Relaxed structures from a DFT study of an adlayer of NH3 on Mo/N-terminated β-Mo2N(001)

They can include metastable forms and reference structures, such as a clean host or a free molecule. Learned potentials proposed many of the starting structures, and made any amorphous part.

A slab (H36Mo72N48), relaxed in rev-vdW-DF2 with the first 72 atoms held:
156
Lattice="12.0037 0 0 -3.0009 9.0027 0 0 0 27.5" pbc="T T F"
Mo 1.511 1.5 6
Mo 7.512 1.5 6
Mo -1.49 4.501 6
Mo 4.511 4.501 6
Mo 1.51 7.502 6
Mo 7.512 7.502 6
N 0.01 0 6.094
N 6.012 0 6.094
N 3.011 3.001 6.094
N 9.013 3.001 6.094
N 0.01 6.002 6.094
N 6.012 6.002 6.094
Mo 4.511 1.5 6.189
Mo 10.513 1.5 6.189
Mo 1.511 4.501 6.189
Mo 7.512 4.501 6.189
Mo -1.49 7.502 6.189
Mo 4.511 7.502 6.189
Mo 3.011 0 7.997
Mo 9.013 0 7.997
Mo 0.01 3.001 7.997
Mo 6.012 3.001 7.997
Mo 3.011 6.002 7.997
Mo 9.013 6.002 7.997
N 1.511 1.5 8.091
N 7.512 1.5 8.091
N -1.49 4.501 8.091
N 4.511 4.501 8.091
N 1.51 7.502 8.091
N 7.512 7.502 8.091
Mo 0.01 0 8.185
Mo 6.012 0 8.185
Mo 3.011 3.001 8.185
Mo 9.013 3.001 8.185
Mo 0.01 6.002 8.185
Mo 6.012 6.002 8.185
Mo 4.511 1.5 9.993
Mo 10.513 1.5 9.993
Mo 1.511 4.501 9.993
Mo 7.512 4.501 9.993
Mo -1.49 7.502 9.993
Mo 4.511 7.502 9.993
N 3.011 0 10.088
N 9.013 0 10.088
N 0.01 3.001 10.088
N 6.012 3.001 10.088
N 3.011 6.002 10.088
N 9.013 6.002 10.088
Mo 1.511 1.5 10.182
Mo 7.512 1.5 10.182
Mo -1.49 4.501 10.182
Mo 4.511 4.501 10.182
Mo 1.51 7.502 10.182
Mo 7.512 7.502 10.182
Mo 0.01 0 11.99
Mo 6.012 0 11.99
Mo 3.011 3.001 11.99
Mo 9.013 3.001 11.99
Mo 0.01 6.002 11.99
Mo 6.012 6.002 11.99
N 4.511 1.5 12.084
N 10.513 1.5 12.084
N 1.511 4.501 12.084
N 7.512 4.501 12.084
N -1.49 7.502 12.084
N 4.511 7.502 12.084
Mo 3.011 0 12.178
Mo 9.013 0 12.178
Mo 0.01 3.001 12.178
Mo 6.012 3.001 12.178
Mo 3.011 6.002 12.178
Mo 9.013 6.002 12.178
N 0.004 0.004 14.018
N 6.013 0.006 14.015
N 3.016 2.995 14.018
N 9.015 3.008 14.025
N 0.002 6 14.03
N 6.019 5.995 14.023
Mo 1.516 1.495 14.136
Mo 7.506 1.5 14.147
Mo 4.524 4.492 14.139
Mo 1.501 7.514 14.105
Mo 7.51 7.507 14.137
Mo -1.486 4.504 14.182
Mo 4.504 1.499 14.281
Mo 10.497 1.487 14.283
Mo 1.505 4.506 14.269
Mo 7.509 4.498 14.287
Mo -1.482 7.51 14.282
Mo 4.514 7.508 14.269
Mo 2.998 6.001 15.913
Mo 3.026 0.019 15.962
Mo 9.027 0.01 15.971
Mo 0 2.981 15.985
Mo 6.005 2.993 16.006
Mo 8.989 5.984 15.98
Mo 2.976 3.035 16.082
Mo 9.001 2.975 16.09
Mo 0.028 6.011 16.104
Mo 5.97 6.038 16.087
Mo -2.971 8.978 16.088
Mo 3.015 8.97 16.088
N 1.523 1.489 16.246
N 4.496 4.518 16.247
N 1.511 7.5 16.223
N 7.506 1.478 16.256
N -1.494 4.497 16.286
N 7.5 7.516 16.251
H 4.763 2.331 18.185
H 1.801 4.051 18.193
H 8.004 5.01 18.203
N 8.677 5.787 18.244
H 11.09 2.056 18.293
N -0.213 2.807 18.266
N 5.641 2.863 18.318
N 2.676 3.526 18.31
N 8.843 2.706 18.394
N 0.18 6.294 18.416
N 5.655 6.387 18.375
N -2.672 8.822 18.35
N 3.02 8.804 18.368
H 9.028 1.691 18.526
H 4.637 6.308 18.52
H 0.049 7.32 18.506
H 5.881 7.396 18.506
H -2.225 7.916 18.516
H 7.851 2.828 18.612
H -0.645 3.661 18.636
H 5.381 3.805 18.626
H 2.965 7.811 18.634
H 1.016 0.518 18.661
H 3.352 4.213 18.662
H 8.196 6.583 18.677
H 6.89 0.174 18.777
H 5.215 0.259 18.818
H 1.127 6.111 18.784
H 0.543 2.536 18.907
H 9.454 5.506 18.859
H 8.489 8.887 18.948
H 2.537 2.796 19.029
H 6.144 2.42 19.11
H 9.37 3.211 19.119
H -0.479 5.857 19.081
H 6.11 5.871 19.148
H 2.571 0.777 20.536
N 2.709 6.33 20.571
N 1.9 1.547 20.68
H 7.752 1.138 20.949
H 3.647 6.546 20.934
N 6.959 1.795 20.95
H 2.433 5.444 21.016
H 2.083 7.047 20.967
H 1.075 1.124 21.126
H 2.32 2.16 21.392
H 6.215 1.347 21.5
H 7.267 2.61 21.496
